Relaxed structures: P63/mmc Hf2S(0001) on R-3m KHoS2(10-14)

14 cells of Hf2S(0001) on 4 of KHoS2(10-14), with [5-4-10] along [20-2-1]; the film is strained by +3.7% and −3.3% in the plane and −0.2% along its normal. The learned potential PET-MAD placed the film on the substrate, for up to three pairs of terminations. DFT then relaxed up to 6 Å on each side of the interface, with the rest of the substrate held and the rest of the film rigid, and the same atoms of each slab alone.

The interface (56 Hf, 28 Ho, 28 K and 84 S atoms), relaxed in r2SCAN+rVV10:
196
Lattice="0 8.6145 0 -15.9982 0 0 0 0 44.8" pbc="T T F"
K -15.992 6.004 7.237
K -11.993 6.004 7.237
K -7.993 6.004 7.237
K -3.994 6.004 7.237
S -13.996 8.479 7.232
S -9.996 8.479 7.232
S -5.997 8.479 7.232
S -1.997 8.479 7.232
Ho -11.998 1.606 7.62
Ho -7.999 1.606 7.62
Ho -3.999 1.606 7.62
Ho 0 1.606 7.62
S -13.997 3.525 7.586
S -9.997 3.525 7.586
S -5.998 3.525 7.586
S -1.998 3.525 7.586
S -11.998 1.724 10.267
S -7.998 1.724 10.267
S -3.999 1.724 10.267
S 0.001 1.724 10.267
Ho -13.999 3.644 10.337
Ho -9.999 3.644 10.337
Ho -6 3.644 10.337
Ho -2 3.644 10.337
K -13.996 7.886 10.339
K -9.997 7.886 10.339
K -5.997 7.886 10.339
K -1.998 7.886 10.339
S -11.999 5.494 10.515
S -7.999 5.494 10.515
S -4 5.494 10.515
S 0 5.494 10.515
S -13.998 3.63 13.116
S -9.999 3.63 13.116
S -5.999 3.63 13.116
S -2 3.63 13.116
K -11.999 1.187 13.3
K -7.999 1.187 13.3
K -4 1.187 13.3
K 0 1.187 13.3
Ho -11.999 5.494 13.3
Ho -7.999 5.494 13.3
Ho -4 5.494 13.3
Ho 0 5.494 13.3
S -13.998 7.358 13.484
S -9.999 7.358 13.484
S -5.999 7.358 13.484
S -2 7.358 13.484
S -11.999 5.487 16.04
S -7.999 5.487 16.04
S -4 5.487 16.04
S 0 5.487 16.04
K -13.998 3.044 16.224
K -9.999 3.044 16.224
K -5.999 3.044 16.224
K -2 3.044 16.224
Ho -13.998 7.351 16.224
Ho -9.999 7.351 16.224
Ho -5.999 7.351 16.224
Ho -2 7.351 16.224
S -11.999 0.601 16.408
S -7.999 0.601 16.408
S -4 0.601 16.408
S 0 0.601 16.408
S -13.998 7.344 18.964
S -9.999 7.344 18.964
S -5.999 7.344 18.964
S -2 7.344 18.964
Ho -11.999 0.593 19.148
Ho -7.999 0.593 19.148
Ho -4 0.593 19.148
Ho 0 0.593 19.148
K -11.999 4.901 19.148
K -7.999 4.901 19.148
K -4 4.901 19.148
K 0 4.901 19.148
S -13.998 2.458 19.332
S -9.999 2.458 19.332
S -5.999 2.458 19.332
S -2 2.458 19.332
S -3.994 0.549 21.843
S -8.009 0.554 21.847
S -15.957 0.592 21.872
S -12.015 0.585 21.869
Ho -14.005 2.462 21.983
K -9.998 6.713 22.03
K -5.995 6.723 22.021
Ho -9.986 2.429 22.101
Ho -5.982 2.425 22.092
Ho -2.005 2.464 22.107
K -13.996 6.723 22.088
K -1.99 6.732 22.085
S -7.989 4.301 22.228
S -4.009 4.333 22.225
S -15.954 4.302 22.327
S -12.002 4.284 22.257
K -8.009 8.452 24.683
K -4.005 8.511 24.718
K -11.987 8.568 24.72
S -2.081 2.316 24.792
K -15.996 8.608 24.756
S -6.012 2.26 24.892
Ho -8.001 4.049 24.903
Ho -3.972 4.133 24.916
Ho -11.893 4.266 24.94
S -10.025 2.312 25.007
Ho -0.113 4.251 25.066
S -13.945 2.513 25.54
S -13.761 6.168 25.529
S -2.17 6.173 25.636
S -9.793 5.919 25.719
S -6.014 5.73 25.816
Hf -2.727 2.512 27.549
Hf -6.315 3.354 27.576
Hf -10.006 3.893 27.63
Hf -5.555 0.213 27.724
Hf -8.923 0.91 27.733
Hf -12.22 1.654 27.665
Hf -15.68 2.144 27.727
Hf -13.618 4.5 27.68
Hf -4.155 5.955 27.691
Hf -7.734 6.489 27.661
Hf -11.075 7.079 27.681
Hf -14.556 7.513 27.724
Hf -1.833 8.115 27.733
Hf -0.992 5.045 27.86
Hf -3.539 0.746 29.943
Hf -4.557 3.841 29.919
Hf -8.094 4.475 29.926
Hf -11.572 5.101 29.937
Hf -0.074 0.172 30.046
Hf -6.969 1.448 29.981
Hf -10.398 2.053 30.029
Hf -13.819 2.632 30.046
Hf -5.831 6.916 30.023
Hf -9.242 7.57 30.027
Hf -12.672 8.21 29.974
Hf -1.236 3.196 30.115
Hf -14.988 5.701 30.06
Hf -2.39 6.339 30.109
S -5.062 1.99 31.727
S -6.208 5.031 31.733
S -9.653 5.665 31.734
S -13.066 6.302 31.748
S -10.801 0.141 31.766
S -14.209 0.742 31.785
S -1.674 1.329 31.788
S -8.5 2.619 31.757
S -11.936 3.236 31.766
S -15.351 3.82 31.806
S -2.805 4.428 31.793
S -0.497 6.911 31.809
S -3.956 7.529 31.78
S -7.359 8.146 31.763
Hf -0.099 0.175 33.519
Hf -3.527 0.79 33.519
Hf -6.955 1.405 33.519
Hf -10.384 2.021 33.519
Hf -13.812 2.636 33.519
Hf -1.242 3.251 33.519
Hf -4.67 3.867 33.519
Hf -8.098 4.482 33.519
Hf -11.526 5.097 33.519
Hf -14.955 5.713 33.519
Hf -2.385 6.328 33.519
Hf -5.813 6.943 33.519
Hf -9.241 7.559 33.519
Hf -12.669 8.174 33.519
Hf -5.403 0.23 35.928
Hf -8.831 0.845 35.928
Hf -12.259 1.46 35.928
Hf -15.687 2.076 35.928
Hf -3.117 2.691 35.928
Hf -6.546 3.306 35.928
Hf -9.974 3.921 35.928
Hf -13.402 4.537 35.928
Hf -0.832 5.152 35.928
Hf -4.26 5.768 35.928
Hf -7.688 6.383 35.928
Hf -11.117 6.998 35.928
Hf -14.545 7.614 35.928
Hf -1.975 8.229 35.928
S -10.707 0.28 37.457
S -14.135 0.895 37.457
S -1.565 1.51 37.457
S -4.993 2.126 37.457
S -8.421 2.741 37.457
S -11.849 3.356 37.457
S -15.277 3.971 37.457
S -2.707 4.587 37.457
S -6.136 5.202 37.457
S -9.564 5.817 37.457
S -12.992 6.433 37.457
S -0.422 7.048 37.457
S -3.85 7.663 37.457
S -7.278 8.279 37.457

The strained slab of P63/mmc Hf2S(0001) alone (56 Hf and 28 S atoms), relaxed in r2SCAN+rVV10:
84
Lattice="0 8.6145 0 -15.9982 0 0 0 0 23.04" pbc="T T F"
Hf -5.331 0.358 6.635
Hf -8.759 0.973 6.635
Hf -12.187 1.588 6.635
Hf -15.615 2.204 6.635
Hf -3.045 2.819 6.635
Hf -6.474 3.434 6.635
Hf -9.902 4.05 6.635
Hf -13.33 4.665 6.635
Hf -0.76 5.28 6.635
Hf -4.188 5.896 6.635
Hf -7.616 6.511 6.635
Hf -11.044 7.126 6.635
Hf -14.473 7.742 6.635
Hf -1.903 8.357 6.635
Hf -0.032 0.293 8.948
Hf -3.46 0.909 8.948
Hf -6.888 1.524 8.948
Hf -10.316 2.139 8.948
Hf -13.744 2.755 8.948
Hf -1.174 3.37 8.948
Hf -4.603 3.985 8.948
Hf -8.031 4.601 8.948
Hf -11.459 5.216 8.948
Hf -14.887 5.831 8.948
Hf -2.317 6.447 8.948
Hf -5.745 7.062 8.948
Hf -9.173 7.677 8.948
Hf -12.602 8.293 8.948
S -10.724 0.258 10.718
S -14.152 0.873 10.718
S -1.582 1.488 10.718
S -5.01 2.103 10.718
S -8.438 2.719 10.718
S -11.866 3.334 10.718
S -15.294 3.949 10.718
S -2.724 4.565 10.718
S -6.153 5.18 10.718
S -9.581 5.795 10.718
S -13.009 6.411 10.718
S -0.439 7.026 10.718
S -3.867 7.641 10.718
S -7.295 8.257 10.718
Hf -0.031 0.296 12.47
Hf -3.459 0.912 12.47
Hf -6.888 1.527 12.47
Hf -10.316 2.142 12.47
Hf -13.744 2.758 12.47
Hf -1.174 3.373 12.47
Hf -4.602 3.988 12.47
Hf -8.03 4.604 12.47
Hf -11.458 5.219 12.47
Hf -14.887 5.834 12.47
Hf -2.317 6.449 12.47
Hf -5.745 7.065 12.47
Hf -9.173 7.68 12.47
Hf -12.601 8.296 12.47
Hf -5.335 0.351 14.878
Hf -8.763 0.967 14.878
Hf -12.191 1.582 14.878
Hf -15.619 2.197 14.878
Hf -3.049 2.812 14.878
Hf -6.478 3.428 14.878
Hf -9.906 4.043 14.878
Hf -13.334 4.659 14.878
Hf -0.764 5.274 14.878
Hf -4.192 5.889 14.878
Hf -7.62 6.504 14.878
Hf -11.049 7.12 14.878
Hf -14.477 7.735 14.878
Hf -1.907 8.35 14.878
S -10.639 0.401 16.408
S -14.067 1.016 16.408
S -1.497 1.632 16.408
S -4.925 2.247 16.408
S -8.353 2.862 16.408
S -11.781 3.478 16.408
S -15.21 4.093 16.408
S -2.639 4.708 16.408
S -6.068 5.324 16.408
S -9.496 5.939 16.408
S -12.924 6.554 16.408
S -0.354 7.17 16.408
S -3.782 7.785 16.408
S -7.21 8.4 16.408

The interface (56 Hf, 28 Ho, 28 K and 84 S atoms), relaxed in r2SCAN+rVV10:
196
Lattice="0 8.6145 0 -15.9982 0 0 0 0 44.8" pbc="T T F"
K -15.992 6.004 7.079
K -11.993 6.004 7.079
K -7.993 6.004 7.079
K -3.994 6.004 7.079
S -13.996 8.479 7.075
S -9.996 8.479 7.075
S -5.997 8.479 7.075
S -1.997 8.479 7.075
S -13.997 3.525 7.429
S -9.997 3.525 7.429
S -5.998 3.525 7.429
S -1.998 3.525 7.429
Ho -11.998 1.606 7.463
Ho -7.999 1.606 7.463
Ho -3.999 1.606 7.463
Ho 0 1.606 7.463
S -11.998 1.724 10.11
S -7.998 1.724 10.11
S -3.999 1.724 10.11
S 0.001 1.724 10.11
Ho -13.999 3.644 10.18
Ho -9.999 3.644 10.18
Ho -6 3.644 10.18
Ho -2 3.644 10.18
K -13.996 7.886 10.182
K -9.997 7.886 10.182
K -5.997 7.886 10.182
K -1.998 7.886 10.182
S -11.999 5.494 10.358
S -7.999 5.494 10.358
S -4 5.494 10.358
S 0 5.494 10.358
S -13.998 3.63 12.959
S -9.999 3.63 12.959
S -5.999 3.63 12.959
S -2 3.63 12.959
K -11.999 1.187 13.143
K -7.999 1.187 13.143
K -4 1.187 13.143
K 0 1.187 13.143
Ho -11.999 5.494 13.143
Ho -7.999 5.494 13.143
Ho -4 5.494 13.143
Ho 0 5.494 13.143
S -13.998 7.358 13.326
S -9.999 7.358 13.326
S -5.999 7.358 13.326
S -2 7.358 13.326
S -11.999 5.487 15.883
S -7.999 5.487 15.883
S -4 5.487 15.883
S 0 5.487 15.883
K -13.998 3.044 16.066
K -9.999 3.044 16.066
K -5.999 3.044 16.066
K -2 3.044 16.066
Ho -13.998 7.351 16.066
Ho -9.999 7.351 16.066
Ho -5.999 7.351 16.066
Ho -2 7.351 16.066
S -11.999 0.601 16.25
S -7.999 0.601 16.25
S -4 0.601 16.25
S 0 0.601 16.25
S -13.998 7.344 18.806
S -9.999 7.344 18.806
S -5.999 7.344 18.806
S -2 7.344 18.806
Ho -11.999 0.593 18.99
Ho -7.999 0.593 18.99
Ho -4 0.593 18.99
Ho 0 0.593 18.99
K -11.999 4.901 18.99
K -7.999 4.901 18.99
K -4 4.901 18.99
K 0 4.901 18.99
S -13.998 2.458 19.174
S -9.999 2.458 19.174
S -5.999 2.458 19.174
S -2 2.458 19.174
S -12.001 0.582 21.747
S -8.002 0.583 21.745
S -4.003 0.578 21.744
S -0.002 0.577 21.746
Ho -14.003 2.416 21.931
Ho -10.004 2.419 21.932
Ho -6.002 2.417 21.923
Ho -2.001 2.414 21.923
K -14.004 6.778 21.925
K -10.003 6.786 21.913
K -6 6.784 21.902
K -2.002 6.777 21.917
S -12.004 4.311 22.075
S -8.002 4.316 22.054
S -4.001 4.309 22.061
S -0.005 4.304 22.079
S -14.001 2.468 24.645
S -9.992 2.504 24.648
S -6.012 2.497 24.632
S -2.019 2.46 24.628
Ho -3.998 4.336 24.708
Ho -0.004 4.321 24.739
Ho -12.004 4.358 24.727
Ho -7.997 4.375 24.693
S -14.011 6.116 24.943
S -5.977 6.145 24.917
S -1.988 6.106 24.935
S -10.002 6.155 24.931
K -12.017 0.032 25.081
K -3.985 0.045 25.095
K -0.033 0.007 25.108
K -7.966 0.067 25.078
S -0.932 3.285 27.848
S -2.09 0.191 27.874
S -14.645 0.814 27.898
S -11.234 1.426 27.914
S -7.816 2.03 27.889
S -4.373 2.657 27.852
S -13.503 3.887 27.878
S -10.097 4.486 27.902
S -6.69 5.107 27.904
S -3.252 5.74 27.898
S -15.805 6.36 27.897
S -12.384 6.957 27.91
S -8.978 7.56 27.919
S -5.549 8.182 27.897
Hf -7.401 0.118 29.438
Hf -3.962 0.738 29.408
Hf -0.531 1.361 29.411
Hf -13.103 1.975 29.441
Hf -9.671 2.579 29.44
Hf -6.241 3.189 29.414
Hf -2.811 3.814 29.407
Hf -15.38 4.436 29.416
Hf -11.959 5.045 29.433
Hf -8.544 5.652 29.447
Hf -5.12 6.267 29.441
Hf -1.682 6.887 29.435
Hf -14.249 7.507 29.444
Hf -10.83 8.122 29.452
Hf -12.687 0.023 31.892
Hf -9.257 0.635 31.892
Hf -5.824 1.249 31.881
Hf -2.399 1.865 31.874
Hf -14.973 2.481 31.882
Hf -11.539 3.096 31.892
Hf -8.105 3.705 31.887
Hf -4.68 4.319 31.877
Hf -1.257 4.938 31.876
Hf -13.827 5.554 31.884
Hf -10.4 6.172 31.892
Hf -6.971 6.789 31.888
Hf -3.542 7.407 31.879
Hf -0.116 8.024 31.881
S -14.562 0.597 33.633
S -11.134 1.212 33.633
S -7.706 1.827 33.633
S -4.277 2.443 33.633
S -0.849 3.058 33.633
S -13.419 3.673 33.633
S -9.991 4.289 33.633
S -6.563 4.904 33.633
S -3.135 5.519 33.633
S -15.705 6.135 33.633
S -12.277 6.75 33.633
S -8.848 7.365 33.633
S -5.42 7.981 33.633
S -1.992 8.596 33.633
Hf -12.68 0.02 35.398
Hf -9.252 0.635 35.398
Hf -5.824 1.25 35.398
Hf -2.396 1.866 35.398
Hf -14.966 2.481 35.398
Hf -11.537 3.096 35.398
Hf -8.109 3.712 35.398
Hf -4.681 4.327 35.398
Hf -1.253 4.942 35.398
Hf -13.823 5.558 35.398
Hf -10.395 6.173 35.398
Hf -6.966 6.788 35.398
Hf -3.538 7.404 35.398
Hf -0.11 8.019 35.398
Hf -7.381 0.072 37.697
Hf -3.953 0.687 37.697
Hf -0.525 1.303 37.697
Hf -13.095 1.918 37.697
Hf -9.667 2.533 37.697
Hf -6.239 3.149 37.697
Hf -2.81 3.764 37.697
Hf -15.38 4.379 37.697
Hf -11.952 4.995 37.697
Hf -8.524 5.61 37.697
Hf -5.096 6.225 37.697
Hf -1.668 6.841 37.697
Hf -14.238 7.456 37.697
Hf -10.809 8.071 37.697

The strained slab of P63/mmc Hf2S(0001) alone (56 Hf and 28 S atoms), relaxed in r2SCAN+rVV10:
84
Lattice="0 8.6145 0 -15.9982 0 0 0 0 23.04" pbc="T T F"
S -2.118 0.239 6.61
S -14.688 0.854 6.611
S -11.26 1.47 6.611
S -7.832 2.085 6.61
S -4.403 2.7 6.61
S -0.975 3.316 6.611
S -13.545 3.931 6.611
S -10.117 4.546 6.61
S -6.689 5.162 6.611
S -3.261 5.777 6.611
S -15.831 6.392 6.611
S -12.402 7.007 6.61
S -8.974 7.623 6.611
S -5.546 8.238 6.611
Hf -7.41 0.159 8.131
Hf -3.981 0.775 8.13
Hf -0.553 1.39 8.131
Hf -13.123 2.005 8.131
Hf -9.695 2.62 8.131
Hf -6.266 3.236 8.13
Hf -2.838 3.851 8.131
Hf -15.409 4.467 8.131
Hf -11.98 5.082 8.131
Hf -8.552 5.697 8.131
Hf -5.124 6.312 8.131
Hf -1.696 6.928 8.131
Hf -14.265 7.543 8.13
Hf -10.838 8.159 8.131
Hf -12.7 0.047 10.606
Hf -9.272 0.663 10.606
Hf -5.844 1.278 10.606
Hf -2.416 1.893 10.606
Hf -14.986 2.509 10.606
Hf -11.557 3.124 10.606
Hf -8.129 3.739 10.606
Hf -4.701 4.355 10.606
Hf -1.273 4.97 10.606
Hf -13.843 5.585 10.606
Hf -10.415 6.201 10.606
Hf -6.987 6.816 10.606
Hf -3.558 7.431 10.606
Hf -0.13 8.046 10.606
S -2.008 0.009 12.348
S -14.578 0.624 12.348
S -11.15 1.24 12.348
S -7.721 1.855 12.348
S -4.293 2.47 12.348
S -0.865 3.086 12.348
S -13.435 3.701 12.348
S -10.007 4.316 12.348
S -6.579 4.932 12.348
S -3.151 5.547 12.348
S -15.721 6.162 12.348
S -12.292 6.778 12.348
S -8.864 7.393 12.348
S -5.436 8.008 12.348
Hf -12.696 0.047 14.112
Hf -9.268 0.663 14.112
Hf -5.84 1.278 14.112
Hf -2.411 1.893 14.112
Hf -14.981 2.509 14.112
Hf -11.553 3.124 14.112
Hf -8.125 3.739 14.112
Hf -4.697 4.355 14.112
Hf -1.269 4.97 14.112
Hf -13.839 5.585 14.112
Hf -10.411 6.201 14.112
Hf -6.982 6.816 14.112
Hf -3.554 7.431 14.112
Hf -0.126 8.047 14.112
Hf -7.397 0.1 16.411
Hf -3.969 0.715 16.411
Hf -0.541 1.33 16.411
Hf -13.111 1.946 16.411
Hf -9.683 2.561 16.411
Hf -6.254 3.176 16.411
Hf -2.826 3.792 16.411
Hf -15.396 4.407 16.411
Hf -11.968 5.022 16.411
Hf -8.54 5.638 16.411
Hf -5.112 6.253 16.411
Hf -1.683 6.868 16.411
Hf -14.254 7.484 16.411
Hf -10.825 8.099 16.411
